Relaxed structures from a DFT study of gaseous Mo(EtCp)(CO); name: carbonyl(ethylcyclopentadienyl)molybdenum

They can include metastable forms and fragments. An ion may have rearranged or come apart. Learned potentials proposed many of the starting structures.

The neutral form of Mo(EtCp)(CO) (8 C, 9 H, 1 Mo and 1 O atoms, doublet), relaxed in ωB97X-D3(BJ):
19
pbc="F F F"
Mo -0.51 -1.675 -0.665
C -0.901 0.388 -1.312
C 0.086 0.409 -0.256
C -0.039 1.147 1.051
C 0.729 0.505 2.204
C 1.246 -0.258 -0.774
C 1.01 -0.655 -2.123
C -0.323 -0.279 -2.442
H -1.877 0.872 -1.274
H -1.107 1.213 1.309
H 0.311 2.185 0.903
H 0.378 -0.525 2.376
H 0.588 1.074 3.135
H 1.812 0.468 2.001
H 2.171 -0.428 -0.222
H 1.717 -1.16 -2.781
H -0.822 -0.459 -3.395
C -1.848 -1.567 0.724
O -2.62 -1.254 1.54

The cation of Mo(EtCp)(CO) (8 C, 9 H, 1 Mo and 1 O atoms, charge +1, triplet), relaxed in ωB97X-D3(BJ):
19
pbc="F F F"
Mo -1.255 -0.203 0.354
C 0.258 1.333 0.032
C 0.695 0.135 -0.632
C 1.705 -0.834 -0.062
C 0.945 -1.841 0.819
C -0.212 -0.135 -1.699
C -1.238 0.851 -1.671
C -0.957 1.772 -0.618
H 0.788 1.847 0.834
H 2.448 -0.286 0.535
H 2.247 -1.356 -0.864
H 0.319 -1.321 1.597
H 1.614 -2.463 1.432
H 0.332 -2.535 0.218
H -0.166 -0.989 -2.377
H -2.096 0.898 -2.343
H -1.519 2.678 -0.395
C -1.838 0.863 1.997
O -2.069 1.586 2.842

The anion of Mo(EtCp)(CO) (8 C, 9 H, 1 Mo and 1 O atoms, charge -1, triplet), relaxed in ωB97X-D3(BJ):
19
pbc="F F F"
Mo -0.701 -1.48 -0.885
C -0.502 0.651 -1.426
C 0.231 0.409 -0.199
C -0.044 1.089 1.117
C 0.295 0.237 2.34
C 1.357 -0.416 -0.545
C 1.313 -0.688 -1.943
C 0.181 -0.027 -2.495
H -1.358 1.32 -1.522
H -1.116 1.344 1.145
H 0.513 2.047 1.167
H -0.28 -0.701 2.304
H 0.057 0.769 3.277
H 1.368 -0.022 2.365
H 2.124 -0.775 0.143
H 2.024 -1.307 -2.494
H -0.107 -0.026 -3.548
C -2.228 -1.347 0.229
O -3.127 -1.077 0.971
